Relaxed structures: I-42d CuGaS2(110) on Cc Cu2SiS3(010)

1 cell of CuGaS2(110) on 1 of Cu2SiS3(010), with [1-1-1] along [001]; the film is strained by −2.0% and −2.8% in the plane and +2.1% along its normal. The learned potential PET-MAD placed the film on the substrate, for up to three pairs of terminations. DFT then relaxed up to 6 Å on each side of the interface, with the rest of the substrate held and the rest of the film rigid, and the same atoms of each slab alone.

The interface (28 Cu, 12 Ga, 48 S and 8 Si atoms), relaxed in r2SCAN+rVV10:
96
Lattice="6.2664 0 0 -1.9758 5.9656 0 0 0 57.6" pbc="T T F"
S 0.128 2.326 6.855
S 2.093 5.192 6.987
Cu 5.871 0.334 7.733
Si 1.754 3.282 7.702
Cu -0.787 2.967 8.837
S 3.193 2.322 8.872
Cu 1.22 5.957 8.963
S -0.974 5.27 9.139
Si 0.097 0.13 10.828
Cu 2.164 2.993 10.778
S 0.008 2.228 10.865
S 2.293 5.309 10.934
S -0.844 5.3 12.623
Si 3.219 0.141 12.721
S 3.131 2.234 12.716
Cu -0.987 2.99 12.753
S 2.131 5.275 14.427
Cu 6.254 0.014 14.494
Cu 2.132 2.997 14.608
S -0.014 2.292 14.675
Cu 3.134 0.007 16.349
Si -0.903 3.124 16.38
S -0.99 5.216 16.385
S 3.277 2.317 16.478
S 0.144 2.317 18.156
S 2.143 5.216 18.25
Cu 0.001 0.007 18.286
Si 2.231 3.124 18.255
S 3.119 2.292 19.96
Cu 5.266 2.997 20.027
Cu 3.12 0.014 20.141
S -1.002 5.275 20.208
Si 0.085 0.141 21.913
S -0.002 2.234 21.919
Cu 2.146 2.99 21.882
S 2.289 5.3 22.012
S -0.838 5.301 23.692
Si 3.223 0.148 23.787
S 3.151 2.24 23.764
Cu -0.968 2.999 23.829
S 2.141 5.283 25.497
Cu -0.003 0.019 25.554
Cu 2.138 3.017 25.63
S 0.009 2.293 25.748
Cu 3.122 0.051 27.393
Si -0.93 3.102 27.442
S -0.98 5.21 27.445
S 3.288 2.332 27.477
Cu 0.035 0.037 29.323
S 0.022 2.316 29.264
Ga 2.188 3.088 29.336
S 2.169 5.338 29.326
Ga 3.147 0.073 31.239
Cu -0.959 3.042 31.192
S -0.967 5.308 31.244
S 3.157 2.34 31.251
S 0.02 2.341 33.134
Ga 0.015 0.076 33.15
Cu 2.161 3.056 33.156
S 2.165 5.313 33.154
Cu 3.158 0.074 35.06
S 3.153 2.333 35.06
Ga -0.973 3.06 35.06
S -0.959 5.323 35.06
Cu 0.025 0.071 36.973
S 0.019 2.331 36.976
Ga 2.159 3.06 36.977
S 2.173 5.324 36.975
Ga 3.148 0.077 38.89
S 3.162 2.34 38.89
Cu -0.963 3.057 38.89
S -0.968 5.316 38.891
Ga 0.014 0.078 40.808
S 0.028 2.341 40.806
Cu 2.17 3.054 40.803
S 2.165 5.314 40.806
Cu 3.158 0.074 42.721
S 3.153 2.333 42.721
Ga -0.973 3.06 42.721
S -0.959 5.323 42.721
Cu 0.025 0.071 44.634
S 0.019 2.331 44.637
Ga 2.159 3.06 44.638
S 2.173 5.324 44.637
Ga 3.137 0.061 46.54
Cu -0.979 3.079 46.534
S 3.149 2.33 46.577
S -0.988 5.339 46.55
S 0.079 2.409 48.444
S 2.183 5.257 48.416
Ga -0.008 0.154 48.47
Cu 2.361 2.953 48.679
Cu 2.856 0.355 49.836
Ga 4.818 3.234 49.876
S -1.072 5.372 50.401
S 3.074 2.328 50.755

The strained slab of I-42d CuGaS2(110) alone (12 Cu, 12 Ga and 24 S atoms), relaxed in r2SCAN+rVV10:
48
Lattice="6.2664 0 0 -1.9758 5.9656 0 0 0 35.84" pbc="T T F"
S -0.044 2.317 7
S 2.079 5.37 7.357
Cu 6.013 0.347 7.914
Ga 1.705 3.225 7.878
Cu -0.776 2.958 9.061
Ga 3.143 0.148 9.291
S 3.229 2.408 9.32
S -0.939 5.258 9.354
Ga 0.009 0.064 11.231
S 0.021 2.333 11.186
Cu 2.167 3.071 11.226
S 2.151 5.335 11.214
Cu 3.165 0.075 13.13
S 3.159 2.333 13.131
Ga -0.967 3.06 13.13
S -0.953 5.323 13.13
Cu 0.031 0.071 15.043
S 0.026 2.331 15.046
Ga 2.166 3.061 15.047
S 2.179 5.324 15.046
Ga 3.154 0.077 16.961
S 3.168 2.34 16.961
Cu -0.956 3.058 16.961
S -0.962 5.316 16.961
Ga 0.02 0.078 18.878
S 0.034 2.341 18.876
Cu 2.176 3.054 18.874
S 2.171 5.314 18.877
Cu 3.165 0.075 20.791
S 3.159 2.333 20.792
Ga -0.967 3.06 20.791
S -0.953 5.323 20.791
Cu 0.031 0.071 22.704
S 0.026 2.331 22.707
Ga 2.166 3.061 22.709
S 2.179 5.324 22.707
Ga 3.144 0.061 24.61
S 3.155 2.33 24.647
Cu -0.972 3.079 24.604
S -0.982 5.339 24.621
Ga -0.001 0.154 26.541
S 0.085 2.409 26.515
S 2.189 5.257 26.486
Cu 2.368 2.953 26.749
Cu 2.862 0.355 27.907
Ga 4.825 3.234 27.946
S -1.065 5.372 28.472
S 3.081 2.329 28.825
